Relaxed point defects in GaSb (P63mc)

Each is one defect in a periodic cell, named by the atoms that it adds and removes. Nearby atoms may have rearranged, and its site needn't be the most stable one. Unless it was free, the lattice is the bulk crystal's, which may come from another functional.

One Sb vacancy (Ga24Sb23, charge -3), loosely relaxed in r2SCAN+rVV10:
47
Lattice="8.6024 0 -7.0957 -4.3012 7.4499 -7.0957 4.3012 7.4499 7.0957" pbc="T T T"
Ga 5.704 8.877 -10.883
Sb 6.39 8.707 -8.099
Sb 4.325 4.961 -8.022
Sb 2.214 8.754 -8.021
Ga 4.378 2.469 -7.078
Ga 2.192 6.246 -7.124
Ga -2.167 6.259 -7.117
Ga 6.469 6.255 -7.106
Ga -0.031 9.891 -7.125
Ga 8.543 9.913 -7.119
Ga 4.337 9.966 -6.979
Ga 8.66 2.552 -6.351
Sb 2.154 6.217 -4.458
Sb -2.166 6.293 -4.455
Sb -0.264 9.875 -4.452
Sb 4.578 2.454 -4.416
Sb 6.524 6.173 -4.436
Sb 8.607 9.922 -4.447
Sb 6.544 13.903 -4.424
Sb 4.278 9.998 -4.343
Ga 8.401 4.221 -3.806
Ga 2.271 1.256 -3.555
Ga 7.238 1.686 -3.603
Ga -0.039 4.968 -3.574
Ga 4.331 4.969 -3.591
Ga 2.011 8.729 -3.557
Ga 8.605 12.431 -3.611
Ga 10.753 8.569 -3.53
Ga 6.454 8.658 -3.527
Ga 4.379 12.533 -3.543
Sb 8.613 4.927 -1.004
Sb 2.032 1.314 -0.902
Sb -0.045 4.868 -0.91
Sb 4.289 4.968 -0.903
Sb 2.118 8.671 -0.892
Sb 6.497 8.664 -0.866
Sb 10.902 8.751 -0.852
Sb -0.016 12.418 -0.909
Sb 4.309 12.455 -0.891
Ga 6.496 6.139 -0.002
Ga 2.084 6.157 -0.005
Ga 10.72 6.235 0.001
Ga 4.312 9.928 -0.039
Sb 4.345 9.887 2.614
Sb 1.965 6.027 2.664
Sb 6.439 6.198 2.657
Ga 4.228 4.922 3.514

One Sb vacancy (Ga24Sb23, charge +1), relaxed in r2SCAN+rVV10:
47
Lattice="8.6024 0 -7.0957 -4.3012 7.4499 -7.0957 4.3012 7.4499 7.0957" pbc="T T T"
Ga 6.03 8.889 -11.076
Ga 2.072 8.569 -10.636
Sb 6.411 8.728 -8.268
Sb 4.303 4.92 -7.999
Sb 2.18 8.666 -8.004
Ga 6.464 6.235 -7.257
Ga 8.55 9.906 -7.162
Ga -2.107 6.157 -7.059
Ga 2.151 6.156 -7.113
Ga 4.353 9.868 -7.11
Ga 8.759 2.302 -6.421
Sb 6.39 6.283 -4.574
Sb -0.104 9.924 -4.509
Sb 8.601 9.891 -4.463
Sb 4.247 9.986 -4.466
Sb 6.511 13.602 -4.508
Sb 4.316 2.489 -4.428
Sb 2.134 6.207 -4.44
Sb -2.133 6.25 -4.399
Ga 4.31 4.993 -3.559
Ga 2.076 8.7 -3.578
Ga 8.655 12.37 -3.564
Ga 2.114 1.228 -3.497
Ga 8.611 5.447 -3.479
Ga 6.416 8.746 -3.548
Ga 0.047 12.351 -3.525
Ga 4.301 12.469 -3.543
Ga 0.037 4.947 -3.42
Sb 8.588 4.94 -0.904
Sb 4.294 4.984 -0.915
Sb 2.122 8.691 -0.929
Sb 6.471 8.681 -0.9
Sb 0.024 12.411 -0.882
Sb 4.313 12.377 -0.908
Sb 2.141 1.213 -0.833
Sb 0.013 4.78 -0.703
Sb 10.893 8.741 -0.739
Ga 4.316 2.485 -0.061
Ga 10.751 6.201 -0.066
Ga 2.114 6.211 -0.043
Ga 6.433 6.201 -0.016
Ga 4.297 9.891 -0.026
Ga 8.635 9.887 0.015
Sb 6.445 6.208 2.64
Sb 2.282 6.258 2.63
Sb 4.32 9.966 2.635
Ga 2.21 8.733 3.631

One Sb vacancy (Ga24Sb23, charge -1), loosely relaxed in r2SCAN+rVV10:
47
Lattice="8.6024 0 -7.0957 -4.3012 7.4499 -7.0957 4.3012 7.4499 7.0957" pbc="T T T"
Ga 5.986 8.934 -11.148
Sb 6.351 8.734 -8.234
Sb 4.29 4.935 -8.028
Sb 2.232 8.735 -8.036
Ga 6.426 6.242 -7.179
Ga 8.511 9.91 -7.162
Ga 4.347 2.46 -7.075
Ga 2.151 6.217 -7.141
Ga 6.42 13.656 -7.063
Ga 4.336 9.942 -7.002
Ga 8.777 2.267 -6.484
Sb 2.094 6.246 -4.454
Sb 6.502 6.216 -4.497
Sb 8.597 9.932 -4.459
Sb -0.081 9.956 -4.49
Sb 4.409 2.542 -4.42
Sb -2.146 6.26 -4.406
Sb 4.313 10.01 -4.366
Sb 6.538 13.971 -4.41
Ga 6.927 1.824 -3.618
Ga 8.35 4.313 -3.629
Ga 4.294 5.066 -3.621
Ga 4.378 12.55 -3.552
Ga 8.575 12.455 -3.612
Ga 2.223 1.245 -3.549
Ga -0.005 4.914 -3.461
Ga 10.753 8.58 -3.526
Ga 2.094 8.731 -3.538
Ga 6.47 8.675 -3.525
Sb 2.176 1.213 -0.889
Sb 8.588 4.937 -0.935
Sb 4.268 4.994 -0.937
Sb 2.103 8.662 -0.876
Sb 6.486 8.655 -0.871
Sb -0.011 12.426 -0.883
Sb 4.313 12.391 -0.904
Sb 10.872 8.715 -0.798
Sb -0.026 4.792 -0.736
Ga 4.342 2.487 -0.062
Ga 2.093 6.164 0.049
Ga 6.446 6.152 -0.002
Ga 4.304 9.89 -0.027
Ga 2.179 13.614 0.026
Sb 4.327 9.882 2.638
Sb 1.979 6.015 2.712
Sb 6.446 6.214 2.656
Ga 4.263 4.967 3.546

One Sb vacancy (Ga24Sb23, charge -2, atomic moments summing to 0.6 μB), loosely relaxed in r2SCAN+rVV10:
47
Lattice="8.6024 0 -7.0957 -4.3012 7.4499 -7.0957 4.3012 7.4499 7.0957" pbc="T T T"
Ga 5.763 8.895 -10.954
Sb 2.229 8.749 -8.052
Sb 6.381 8.727 -8.13
Sb 4.31 4.95 -8.016
Ga 4.361 2.464 -7.071
Ga -2.147 6.23 -7.082
Ga 2.179 6.24 -7.133
Ga 6.446 6.256 -7.131
Ga 8.544 9.923 -7.134
Ga 4.33 9.97 -6.997
Ga 8.676 2.454 -6.407
Sb 2.129 6.22 -4.451
Sb 6.508 6.187 -4.456
Sb -0.213 9.885 -4.46
Sb 8.6 9.92 -4.45
Sb 4.535 2.467 -4.409
Sb -2.159 6.278 -4.416
Sb 4.282 10.001 -4.357
Sb 6.538 13.921 -4.415
Ga 8.397 4.264 -3.75
Ga 7.196 1.737 -3.667
Ga 2.257 1.242 -3.55
Ga 4.314 4.988 -3.604
Ga 2.033 8.724 -3.552
Ga 8.589 12.431 -3.61
Ga -0.03 4.931 -3.531
Ga 10.757 8.575 -3.536
Ga 6.452 8.661 -3.533
Ga 4.367 12.533 -3.548
Sb 8.606 4.944 -0.986
Sb 2.078 1.284 -0.88
Sb 4.281 4.978 -0.914
Sb 2.119 8.674 -0.886
Sb 6.488 8.668 -0.872
Sb -0.008 12.429 -0.895
Sb 4.308 12.441 -0.894
Sb -0.036 4.853 -0.833
Sb 10.884 8.742 -0.834
Ga 4.304 2.456 -0.044
Ga 2.096 6.17 0.016
Ga 6.476 6.153 -0.013
Ga 10.725 6.226 0.014
Ga 4.312 9.924 -0.037
Sb 4.344 9.877 2.621
Sb 1.978 6.024 2.684
Sb 6.437 6.196 2.65
Ga 4.241 4.923 3.524

One Sb vacancy (Ga24Sb23, charge -4, atomic moments summing to 0.6 μB), relaxed in r2SCAN+rVV10:
47
Lattice="8.6024 0 -7.0957 -4.3012 7.4499 -7.0957 4.3012 7.4499 7.0957" pbc="T T T"
Ga 5.705 9.052 -10.898
Ga 4.329 5.004 -10.698
Sb 2.185 8.733 -8.073
Sb 6.374 8.693 -8.097
Sb 4.31 4.966 -8.009
Ga 4.337 2.463 -7.084
Ga 6.465 6.246 -7.08
Ga -2.183 6.254 -7.089
Ga 2.17 6.256 -7.112
Ga -0.021 9.877 -7.108
Ga 8.515 9.91 -7.116
Ga 4.297 9.943 -7.007
Ga 8.62 2.52 -6.334
Sb 4.511 2.459 -4.421
Sb 6.597 6.117 -4.414
Sb 2.173 6.231 -4.442
Sb -2.165 6.377 -4.424
Sb -0.2 9.88 -4.437
Sb 8.631 9.941 -4.441
Sb 4.307 9.962 -4.364
Sb 6.522 13.843 -4.427
Ga 8.567 4.108 -3.839
Ga 7.196 1.653 -3.742
Ga -0.044 5.012 -3.556
Ga 4.36 4.975 -3.589
Ga 6.484 8.629 -3.554
Ga 2.061 8.74 -3.557
Ga 2.252 1.287 -3.536
Ga 4.384 12.495 -3.546
Sb 8.596 4.907 -1.024
Sb 2.021 1.317 -0.873
Sb -0.05 4.851 -0.887
Sb 4.282 4.959 -0.9
Sb 2.101 8.672 -0.89
Sb 6.464 8.661 -0.882
Sb -0.024 12.419 -0.915
Sb 4.292 12.445 -0.883
Sb 10.866 8.734 -0.844
Ga 6.491 6.137 -0.001
Ga 2.08 6.158 0.004
Ga 10.686 6.2 -0.003
Ga 4.286 9.92 -0.02
Sb 4.328 9.93 2.635
Sb 1.998 6.078 2.673
Sb 6.465 6.223 2.664
Ga 4.265 4.947 3.492
Ga 2.171 8.606 3.574

One Ga vacancy (Ga23Sb24, charge -3), relaxed in r2SCAN+rVV10:
47
Lattice="8.6024 0 -7.0957 -4.3012 7.4499 -7.0957 4.3012 7.4499 7.0957" pbc="T T T"
Ga 4.339 5.003 -10.649
Ga 6.377 8.764 -10.629
Sb 4.313 4.932 -7.979
Sb 2.105 8.674 -7.993
Sb 6.42 8.666 -7.969
Ga 6.542 6.135 -7.147
Ga 2.147 6.179 -7.107
Ga -2.168 6.328 -7.142
Ga 4.256 9.914 -7.089
Ga 8.564 9.945 -7.105
Sb 8.649 2.494 -4.722
Sb 4.341 2.471 -4.463
Sb 6.514 6.186 -4.459
Sb -2.116 6.256 -4.457
Sb -0.016 9.935 -4.459
Sb 6.482 13.71 -4.468
Sb 2.161 6.208 -4.44
Sb 4.321 9.944 -4.429
Sb 8.652 9.948 -4.44
Ga 6.594 1.327 -3.567
Ga 4.346 4.968 -3.553
Ga 6.5 8.68 -3.56
Ga 4.342 12.453 -3.558
Ga 8.651 4.848 -3.54
Ga 0.004 4.997 -3.451
Ga 2.152 8.708 -3.549
Ga 2.209 1.271 -3.428
Ga 10.791 8.685 -3.447
Sb 4.252 4.933 -0.881
Sb 8.59 4.962 -0.881
Sb 2.108 8.663 -0.888
Sb 6.431 8.686 -0.898
Sb -0.023 12.45 -0.885
Sb 4.265 12.417 -0.894
Sb 1.834 1.394 -0.799
Sb -0.031 4.642 -0.822
Sb 11.003 8.842 -0.809
Ga 4.16 2.379 -0.053
Ga 10.708 6.324 -0.062
Ga 8.673 9.829 -0.061
Ga 2.001 6.126 -0.046
Ga 6.411 6.182 -0.008
Ga 4.261 9.917 0.01
Sb 2.138 6.221 2.638
Sb 6.467 6.251 2.658
Sb 4.333 9.946 2.661
Ga 4.315 4.982 3.539

One Ga vacancy (Ga23Sb24, charge -2, atomic moments summing to 0.6 μB), relaxed in r2SCAN+rVV10:
47
Lattice="8.6024 0 -7.0957 -4.3012 7.4499 -7.0957 4.3012 7.4499 7.0957" pbc="T T T"
Ga 4.337 5 -10.647
Ga 6.355 8.75 -10.625
Sb 4.318 4.964 -7.981
Sb 2.087 8.698 -7.981
Sb 6.424 8.679 -7.967
Ga 2.148 6.195 -7.101
Ga 6.551 6.157 -7.141
Ga -2.157 6.326 -7.143
Ga 4.268 9.936 -7.076
Ga 8.589 9.939 -7.099
Sb 8.632 2.489 -4.736
Sb 6.504 6.18 -4.458
Sb -2.121 6.252 -4.463
Sb -0.034 9.925 -4.454
Sb 6.48 13.709 -4.451
Sb 4.335 2.467 -4.44
Sb 2.15 6.201 -4.44
Sb 4.319 9.937 -4.422
Sb 8.644 9.948 -4.435
Ga 4.333 4.966 -3.554
Ga 2.141 8.696 -3.555
Ga 6.496 8.668 -3.559
Ga 4.332 12.445 -3.557
Ga 6.584 1.321 -3.546
Ga 8.629 4.837 -3.539
Ga -0.008 4.994 -3.45
Ga 2.182 1.254 -3.437
Sb 4.256 4.945 -0.889
Sb 8.604 4.986 -0.883
Sb 2.122 8.644 -0.898
Sb 6.476 8.685 -0.904
Sb 10.994 8.821 -0.853
Sb -0.001 12.429 -0.895
Sb 4.271 12.425 -0.901
Sb 1.802 1.383 -0.812
Sb -0.052 4.628 -0.824
Ga 4.145 2.412 -0.035
Ga 2.013 6.119 -0.037
Ga 6.43 6.194 0.004
Ga 10.764 6.304 -0.029
Ga 4.292 9.918 -0.013
Ga 8.698 9.889 -0.022
Sb 2.125 6.206 2.642
Sb 4.341 9.958 2.632
Sb 6.458 6.24 2.658
Ga 4.303 4.969 3.533
Ga 2.202 8.688 3.6

One interstitial Sb atom (Ga24Sb25, charge +1), relaxed in r2SCAN+rVV10:
49
Lattice="8.6024 0 -7.0957 -4.3012 7.4499 -7.0957 4.3012 7.4499 7.0957" pbc="T T T"
Ga 4.303 4.944 -10.594
Ga 1.976 8.624 -10.577
Sb 2.107 8.659 -7.961
Sb 6.377 8.705 -7.99
Sb 4.258 4.914 -7.942
Ga 2.119 6.183 -7.08
Ga 6.375 6.213 -7.092
Ga 4.235 9.911 -7.081
Ga 8.54 9.891 -7.105
Ga 6.397 13.583 -7.068
Ga -0.009 9.908 -7.018
Sb 7.212 3.125 -4.931
Sb 8.541 9.941 -4.452
Sb -2.198 6.207 -4.443
Sb 2.196 6.223 -4.444
Sb 6.347 6.336 -4.43
Sb 0.215 9.838 -4.36
Sb 4.324 10.029 -4.438
Sb 6.462 13.647 -4.42
Sb 4.055 2.394 -4.335
Ga 0.001 5.063 -3.603
Ga 4.282 4.909 -3.519
Ga 8.552 5.148 -3.51
Ga -2.018 8.644 -3.512
Ga 2.346 8.647 -3.471
Ga 10.653 8.731 -3.524
Ga 6.404 8.798 -3.492
Ga 0.049 12.345 -3.536
Ga 4.3 12.483 -3.493
Sb -0.057 5.071 -0.979
Sb 4.252 4.927 -0.86
Sb 8.528 4.938 -0.879
Sb 10.577 8.611 -0.885
Sb 6.354 8.684 -0.863
Sb -0.06 12.372 -0.894
Sb 2.109 1.184 -0.815
Sb 2.121 8.677 -0.848
Sb 4.256 12.411 -0.846
Ga -0.157 2.524 -0.308
Ga 2.115 6.185 0.014
Ga 6.376 6.199 0.013
Ga 2.066 13.586 0.031
Ga 4.227 9.924 0.062
Ga 8.468 9.896 0.102
Sb 1.396 3.07 1.987
Sb 2.2 6.236 2.663
Sb 6.432 6.217 2.675
Sb 4.171 9.989 2.71
Ga 6.219 8.666 3.624

One interstitial Sb atom (Ga24Sb25, charge +3), loosely relaxed in r2SCAN+rVV10:
49
Lattice="8.6024 0 -7.0957 -4.3012 7.4499 -7.0957 4.3012 7.4499 7.0957" pbc="T T T"
Sb 4.241 7.444 -13.229
Ga 4.363 4.959 -10.606
Ga 2.207 8.738 -10.609
Sb 4.322 4.951 -7.971
Sb 2.136 8.651 -7.98
Sb 6.469 8.744 -7.997
Ga 2.18 6.19 -7.091
Ga 6.4 6.278 -7.096
Ga 4.283 9.844 -7.083
Ga 4.271 2.495 -7.002
Ga 8.631 9.865 -7.022
Ga 0.045 9.972 -7.044
Sb 2.211 6.257 -4.456
Sb 6.456 6.294 -4.461
Sb 4.38 9.918 -4.453
Sb 4.361 2.536 -4.377
Sb 8.679 2.575 -4.426
Sb -2.074 6.247 -4.406
Sb 8.688 9.94 -4.392
Sb 0.122 9.986 -4.408
Sb 6.46 13.65 -4.408
Ga 0.14 4.97 -3.563
Ga 8.593 5.11 -3.559
Ga 4.221 12.36 -3.562
Ga 2.222 1.276 -3.529
Ga 4.352 5.028 -3.531
Ga 2.242 8.711 -3.519
Ga 6.541 8.742 -3.511
Ga -2.026 8.774 -3.539
Sb 2.177 1.269 -0.859
Sb 8.403 4.844 -0.943
Sb 4.26 4.979 -0.894
Sb -0.033 5.151 -0.94
Sb 2.178 8.694 -0.882
Sb 6.495 8.677 -0.879
Sb 10.705 8.684 -0.885
Sb -0.017 12.35 -0.889
Sb 4.425 12.317 -0.934
Ga -0.012 2.713 -0.059
Ga 10.529 6.039 -0.1
Ga 2.153 6.224 0.019
Ga 6.372 6.221 0.024
Ga 4.336 9.864 0.019
Ga 2.322 13.544 -0.042
Sb 2.183 6.22 2.667
Sb 6.472 6.265 2.662
Sb 4.387 9.955 2.663
Ga 4.344 5.02 3.544
Ga 2.26 8.697 3.526

One interstitial Sb atom (Ga24Sb25, charge -1), loosely relaxed in r2SCAN+rVV10:
49
Lattice="8.6024 0 -7.0957 -4.3012 7.4499 -7.0957 4.3012 7.4499 7.0957" pbc="T T T"
Ga 4.323 4.99 -10.579
Ga 1.872 8.528 -10.58
Sb 2.036 8.617 -7.964
Sb 4.263 4.915 -7.917
Sb 6.379 8.661 -7.941
Ga 8.393 2.492 -7.119
Ga 2.099 6.156 -7.052
Ga 4.195 9.879 -7.131
Ga 8.526 9.922 -7.11
Ga 6.403 6.185 -7.018
Ga -0.104 9.87 -7.023
Sb 7.105 3.052 -4.796
Sb 4.316 10.025 -4.482
Sb 8.536 10.002 -4.461
Sb 6.462 13.612 -4.469
Sb 4.002 2.359 -4.38
Sb -2.141 6.2 -4.437
Sb 2.248 6.224 -4.41
Sb 6.471 6.321 -4.375
Sb 0.203 9.863 -4.379
Ga 6.398 8.804 -3.569
Ga 10.696 8.856 -3.577
Ga 0.049 12.401 -3.58
Ga 4.381 4.871 -3.549
Ga 0.054 5.099 -3.53
Ga 8.738 5.089 -3.537
Ga -1.985 8.611 -3.45
Ga 2.338 8.67 -3.5
Ga 4.296 12.482 -3.546
Sb 10.601 8.642 -0.959
Sb 4.247 4.888 -0.887
Sb 8.529 4.901 -0.925
Sb -0.05 4.998 -0.9
Sb 2.099 8.672 -0.872
Sb 6.338 8.693 -0.929
Sb -0.062 12.396 -0.923
Sb 4.24 12.41 -0.886
Sb 1.999 1.212 -0.843
Ga 6.382 6.188 -0.057
Ga 2.129 6.173 0.031
Ga 10.667 6.161 -0.041
Ga 4.211 9.925 0.032
Ga 2.07 13.623 0.01
Ga 8.478 9.853 0.057
Sb 1.379 3.09 2.275
Sb 6.447 6.24 2.604
Sb 2.269 6.416 2.655
Sb 4.209 10.08 2.681
Ga 6.17 8.642 3.62

One interstitial Sb atom (Ga24Sb25, charge -3), loosely relaxed in r2SCAN+rVV10:
49
Lattice="8.6024 0 -7.0957 -4.3012 7.4499 -7.0957 4.3012 7.4499 7.0957" pbc="T T T"
Sb 4.615 6.765 -11.733
Ga 6.222 8.534 -10.585
Sb 2.174 8.705 -8.02
Sb 4.346 4.964 -7.855
Sb 6.446 8.73 -7.943
Ga 0.015 9.93 -7.08
Ga 4.275 9.994 -7.099
Ga 4.292 2.475 -6.992
Ga 2.198 6.238 -7.015
Ga 6.47 6.248 -7.043
Ga 8.594 10.019 -7.034
Sb -1.957 4.891 -5.06
Sb 5.308 14.328 -4.827
Sb 8.656 2.772 -4.422
Sb 6.314 6.188 -4.406
Sb 2.205 6.462 -4.37
Sb -0.164 9.788 -4.427
Sb 8.625 9.908 -4.375
Sb 4.363 10.052 -4.439
Sb 4.216 2.532 -4.344
Ga 6.534 1.413 -3.6
Ga 4.17 4.995 -3.457
Ga 0.124 5.102 -3.538
Ga 8.506 5.198 -3.509
Ga 6.442 8.643 -3.537
Ga 2.158 8.956 -3.463
Ga 5.527 12.164 -3.411
Ga 7.933 12.2 -3.253
Sb -0.028 12.446 -0.986
Sb 4.484 12.417 -1.046
Sb 2.169 1.263 -0.891
Sb 0.012 5.036 -0.897
Sb 8.598 5.042 -0.9
Sb 10.773 8.782 -0.907
Sb 4.31 5.016 -0.809
Sb 6.46 8.682 -0.848
Sb 2.183 8.813 -0.814
Ga 2.272 13.615 -0.232
Ga 0.025 2.533 0.032
Ga 2.135 6.284 0.017
Ga 10.8 6.294 0.017
Ga 4.371 10.033 0.087
Ga 6.463 6.227 0.17
Sb 2.036 6.364 2.66
Sb 4.531 9.976 2.731
Sb 6.459 5.861 2.789
Ga 4.081 4.914 3.435
Ga 6.503 8.408 3.524
Ga 2.284 8.831 3.536

One interstitial Sb atom (Ga24Sb25, charge +2, atomic moments summing to 0.5 μB), loosely relaxed in r2SCAN+rVV10:
49
Lattice="8.6024 0 -7.0957 -4.3012 7.4499 -7.0957 4.3012 7.4499 7.0957" pbc="T T T"
Sb 4.269 7.452 -13.197
Ga 4.337 4.959 -10.625
Ga 2.206 8.72 -10.633
Sb 4.323 4.948 -7.985
Sb 2.161 8.643 -7.992
Sb 6.467 8.75 -7.995
Ga 2.179 6.182 -7.096
Ga 6.396 6.282 -7.097
Ga 4.282 9.871 -7.086
Ga 0.069 9.964 -7.072
Ga 6.254 13.475 -7.127
Ga 4.294 2.495 -7.021
Sb 2.211 6.248 -4.457
Sb 6.449 6.294 -4.46
Sb 4.366 2.535 -4.4
Sb 8.671 2.596 -4.424
Sb -2.079 6.235 -4.403
Sb 4.359 9.934 -4.45
Sb 8.685 9.932 -4.398
Sb 0.103 9.978 -4.431
Sb 6.409 13.618 -4.406
Ga 2.235 1.272 -3.553
Ga 0.13 4.973 -3.562
Ga 8.582 5.103 -3.55
Ga 4.351 5.022 -3.526
Ga 2.228 8.71 -3.536
Ga 6.52 8.746 -3.518
Ga -2.045 8.769 -3.545
Ga 4.225 12.376 -3.527
Sb 2.215 1.287 -0.899
Sb 8.419 4.873 -0.938
Sb 4.268 4.988 -0.884
Sb -0.04 5.139 -0.936
Sb 2.185 8.686 -0.891
Sb 6.494 8.686 -0.877
Sb 10.736 8.67 -0.866
Sb -0.01 12.35 -0.887
Sb 4.403 12.318 -0.908
Ga 0.046 2.695 -0.045
Ga 2.143 6.222 0.02
Ga 6.383 6.226 0.032
Ga 4.334 9.87 0.03
Ga 2.31 13.576 -0.049
Ga 0.041 9.862 0.061
Sb 2.166 6.234 2.67
Sb 6.455 6.248 2.668
Sb 4.383 9.955 2.671
Ga 4.324 5.008 3.539
Ga 2.26 8.702 3.549

One interstitial Sb atom (Ga24Sb25, charge -2, atomic moments summing to 0.5 μB), loosely relaxed in r2SCAN+rVV10:
49
Lattice="8.6024 0 -7.0957 -4.3012 7.4499 -7.0957 4.3012 7.4499 7.0957" pbc="T T T"
Sb 4.64 6.848 -11.828
Ga 6.253 8.575 -10.6
Sb 2.185 8.708 -8.014
Sb 6.434 8.716 -7.96
Sb 4.338 4.962 -7.895
Ga 6.462 6.237 -7.072
Ga 0.017 9.919 -7.077
Ga 4.283 9.996 -7.094
Ga 4.296 2.477 -7.01
Ga 2.227 6.253 -7.001
Ga 8.577 9.981 -7.043
Sb -2.009 4.812 -4.967
Sb 5.326 14.387 -4.867
Sb 4.241 2.531 -4.357
Sb 8.677 2.796 -4.429
Sb 6.318 6.183 -4.43
Sb 2.21 6.454 -4.363
Sb -0.141 9.811 -4.427
Sb 8.566 9.889 -4.382
Sb 4.362 10.044 -4.427
Ga 6.58 1.424 -3.587
Ga 0.133 5.071 -3.519
Ga 8.518 5.219 -3.517
Ga 6.405 8.616 -3.517
Ga 4.187 4.999 -3.447
Ga 2.161 8.941 -3.446
Ga 5.41 12.241 -3.41
Ga 7.959 12.27 -3.338
Sb -0.065 12.405 -0.988
Sb 2.173 1.247 -0.879
Sb 0.019 5.03 -0.888
Sb 8.586 5.037 -0.91
Sb 10.778 8.789 -0.914
Sb 4.478 12.429 -0.946
Sb 4.308 5.002 -0.802
Sb 6.465 8.664 -0.837
Sb 2.184 8.803 -0.801
Ga 2.177 13.595 -0.183
Ga 0.032 2.531 0.025
Ga 2.14 6.276 0.023
Ga 10.782 6.29 -0.023
Ga 4.38 10 0.096
Ga 6.461 6.21 0.173
Sb 2.062 6.359 2.661
Sb 4.538 9.956 2.737
Sb 6.509 5.871 2.799
Ga 4.117 4.923 3.444
Ga 6.531 8.416 3.538
Ga 2.259 8.84 3.533

One interstitial Sb atom (Ga24Sb25, charge -4, atomic moments summing to 0.5 μB), loosely relaxed in r2SCAN+rVV10:
49
Lattice="8.6024 0 -7.0957 -4.3012 7.4499 -7.0957 4.3012 7.4499 7.0957" pbc="T T T"
Sb 4.358 6.677 -11.828
Sb 2.194 8.708 -8.04
Sb 6.447 8.755 -7.991
Sb 4.358 4.996 -7.879
Ga 0.048 9.942 -7.091
Ga 4.291 10.01 -7.104
Ga 4.314 2.515 -6.993
Ga 2.201 6.249 -7.013
Ga 6.462 6.314 -7.011
Ga 8.571 10.001 -7.018
Ga 6.582 13.761 -6.962
Sb -2.059 4.908 -5.088
Sb 5.201 14.342 -4.768
Sb -0.144 9.839 -4.451
Sb 8.859 2.663 -4.382
Sb 6.307 6.164 -4.378
Sb 2.161 6.487 -4.367
Sb 8.635 9.875 -4.353
Sb 4.383 10.012 -4.439
Sb 4.289 2.569 -4.343
Ga 6.65 1.363 -3.63
Ga -2.134 8.087 -3.574
Ga 4.127 5.027 -3.452
Ga 8.494 5.097 -3.515
Ga 0.005 5.217 -3.537
Ga 6.455 8.616 -3.506
Ga 2.155 8.999 -3.477
Ga 5.45 12.151 -3.392
Ga 7.851 12.135 -3.254
Sb -0.049 12.416 -1.04
Sb 4.465 12.429 -1.015
Sb 2.18 1.288 -0.915
Sb -0.01 5.067 -0.882
Sb 8.645 5.069 -0.887
Sb 10.802 8.783 -0.868
Sb 4.322 5.036 -0.807
Sb 6.467 8.708 -0.82
Sb 2.174 8.83 -0.822
Ga 2.227 13.626 -0.269
Ga 2.135 6.302 0.012
Ga 0.051 2.562 0.067
Ga 4.352 10.042 0.108
Ga 6.493 6.238 0.168
Sb 1.987 6.378 2.656
Sb 4.523 10.051 2.75
Sb 6.432 5.923 2.798
Ga 4.062 4.946 3.381
Ga 6.545 8.483 3.49
Ga 2.313 8.827 3.565

One interstitial Ga atom (Ga25Sb24, charge +1), relaxed in r2SCAN+rVV10:
49
Lattice="8.6024 0 -7.0957 -4.3012 7.4499 -7.0957 4.3012 7.4499 7.0957" pbc="T T T"
Ga 4.266 7.431 -13.041
Ga 4.327 4.963 -10.631
Sb 4.303 4.957 -7.983
Sb 2.123 8.66 -7.993
Sb 6.434 8.703 -8.002
Ga 8.579 2.574 -7.129
Ga 2.15 6.187 -7.099
Ga 6.426 6.228 -7.106
Ga 0.001 9.94 -7.081
Ga 4.263 9.883 -7.096
Ga 8.588 9.894 -7.072
Sb 2.18 6.229 -4.451
Sb 6.452 6.256 -4.46
Sb 4.322 9.923 -4.452
Sb 4.32 2.507 -4.426
Sb 8.629 2.545 -4.437
Sb -2.096 6.206 -4.425
Sb 8.636 9.935 -4.428
Sb 0.057 9.961 -4.433
Sb 6.415 13.638 -4.413
Ga 4.332 4.992 -3.55
Ga 8.59 5.043 -3.551
Ga -2.091 8.729 -3.556
Ga 2.192 1.25 -3.53
Ga 6.471 1.263 -3.542
Ga 0.084 4.958 -3.546
Ga 2.192 8.698 -3.529
Ga 6.487 8.721 -3.535
Ga 4.253 12.379 -3.535
Sb 2.152 1.241 -0.872
Sb 8.495 4.904 -0.918
Sb -0.013 5.041 -0.911
Sb 4.269 4.968 -0.899
Sb 2.147 8.688 -0.882
Sb 6.451 8.672 -0.885
Sb 10.722 8.681 -0.881
Sb -0.027 12.382 -0.881
Sb 4.344 12.35 -0.898
Ga 10.625 6.125 -0.037
Ga 2.141 6.209 0.017
Ga 6.397 6.194 0.018
Ga 4.301 9.886 0.024
Ga 8.573 9.927 0.026
Ga 2.213 13.586 -0.026
Sb 2.16 6.218 2.669
Sb 6.449 6.223 2.665
Sb 4.343 9.936 2.671
Ga 4.312 4.988 3.561
Ga 2.195 8.701 3.55
